Relaxed structures from a DFT study of these cases:
- solid Os(tfac)2(CO)2; molecular crystal, 2 formula units per primitive cell, hypothetical packing copied from the Ru analogue, an ordered model of a disordered crystal
- gaseous Os(tfac)2(CO)2; 2 formula units per primitive cell, hypothetical packing copied from the Ru analogue, an ordered model of a disordered crystal

They can include metastable forms, forms that only their symmetry keeps from distorting, and reference structures, such as a clean host or a free molecule. Many lattices were held, and may come from another functional.

The crystal (OsC12H8O6F6), relaxed in rev-vdW-DF2 with the lattice free:
{"group": "P-1", "cell": {"a": 7.716, "b": 9.225, "c": 12.069, "alpha": 73.22, "beta": 82.88, "gamma": 74.76}, "sites": [["C", "2i", 0.0523, 0.2293, 0.5532], ["C", "2i", 0.0538, 0.8378, 0.8649], ["C", "2i", 0.0569, 0.5631, 0.1535], ["C", "2i", 0.0885, 0.0261, 0.1569], ["C", "2i", 0.1586, 0.2753, 0.4376], ["C", "2i", 0.2338, 0.8493, 0.8913], ["C", "2i", 0.2544, 0.0134, 0.196], ["C", "2i", 0.2802, 0.3923, 0.0277], ["C", "2i", 0.326, 0.3019, 0.4408], ["C", "2i", 0.3792, 0.6306, 0.6379], ["C", "2i", 0.3888, 0.854, 0.2221], ["C", "2i", 0.44, 0.3511, 0.3435], ["F", "2i", 0.0312, 0.8841, 0.4446], ["F", "2i", 0.0789, 0.6449, 0.4299], ["F", "2i", 0.1572, 0.1769, 0.6461], ["F", "2i", 0.3312, 0.7423, 0.1948], ["F", "2i", 0.4212, 0.8019, 0.3377], ["F", "2i", 0.4507, 0.136, 0.837], ["H", "2i", 0.0604, 0.9206, 0.1479], ["H", "2i", 0.2204, 0.9435, 0.9327], ["H", "2i", 0.2829, 0.7458, 0.6189], ["H", "2i", 0.3067, 0.7375, 0.9457], ["H", "2i", 0.3156, 0.8769, 0.8096], ["H", "2i", 0.328, 0.5557, 0.7164], ["H", "2i", 0.3751, 0.2831, 0.5257], ["H", "2i", 0.3843, 0.5844, 0.5628], ["O", "2i", 0.0207, 0.306, 0.8641], ["O", "2i", 0.0448, 0.7016, 0.8625], ["O", "2i", 0.0713, 0.2872, 0.3498], ["O", "2i", 0.3177, 0.1181, 0.2173], ["O", "2i", 0.3534, 0.4129, 0.9362], ["O", "2i", 0.4044, 0.3805, 0.237], ["Os", "2i", 0.1776, 0.3528, 0.1794]]}

A free molecule (12 C, 6 F, 8 H, 6 O and 1 Os atoms), relaxed in rev-vdW-DF2:
33
pbc="F F F"
H 3.007 -0.22 2.077
H -3.243 -1.642 -0.436
H 2.722 3.405 1.968
H 3.512 1.996 2.767
H 1.841 2.453 3.183
H -2.438 -1.157 -3.95
H -3.511 -1.994 -2.769
H -1.858 -2.586 -3.066
O 2.122 1.829 -3.23
O -1.423 3.687 -1.632
F 3.082 -2.499 1.651
F 2.989 -2.691 -0.534
F 1.209 -3.108 0.682
F -3.586 -1.477 1.853
F -1.711 -0.859 2.815
F -3.25 0.637 2.344
C 1.36 1.576 -2.386
C -0.816 2.72 -1.401
O 1.252 2.102 0.442
O -0.988 -0.014 -2.282
O 1.033 -0.681 -0.57
O -1.04 0.628 0.617
C 2.33 0.123 1.297
C -2.433 -0.931 -0.585
C 2.012 1.502 1.286
C -1.924 -0.807 -1.899
C 1.845 -0.83 0.414
C -1.981 -0.242 0.531
C 2.573 2.391 2.359
C -2.482 -1.68 -2.986
C 2.29 -2.291 0.564
C -2.643 -0.496 1.892
Os 0.146 1.155 -1.018

A free molecule (12 C, 6 F, 8 H, 6 O and 1 Os atoms), relaxed in rev-vdW-DF2:
33
pbc="F F F"
H 2.985 -0.257 2.113
H -3.262 -1.603 -0.485
H 3.524 1.955 2.794
H 1.858 2.427 3.212
H 2.747 3.373 1.999
H -2.409 -1.102 -3.987
H -3.518 -1.919 -2.826
H -1.876 -2.549 -3.104
O 2.177 1.815 -3.197
O -1.355 3.706 -1.638
F 3.034 -2.533 1.695
F 2.96 -2.73 -0.49
F 1.162 -3.123 0.71
F -3.27 0.651 2.311
F -3.627 -1.453 1.796
F -1.756 -0.87 2.786
C 1.405 1.565 -2.362
C -0.766 2.73 -1.4
O 1.273 2.085 0.464
O -0.962 0.004 -2.293
O 1.031 -0.695 -0.552
O -1.041 0.63 0.609
C 2.32 0.094 1.327
C -2.44 -0.902 -0.62
C 2.02 1.477 1.313
C -1.916 -0.775 -1.928
C 1.83 -0.853 0.441
C -1.991 -0.228 0.505
C 2.588 2.359 2.388
C -2.479 -1.629 -3.027
C 2.254 -2.319 0.6
C -2.672 -0.485 1.856
Os 0.172 1.152 -1.009
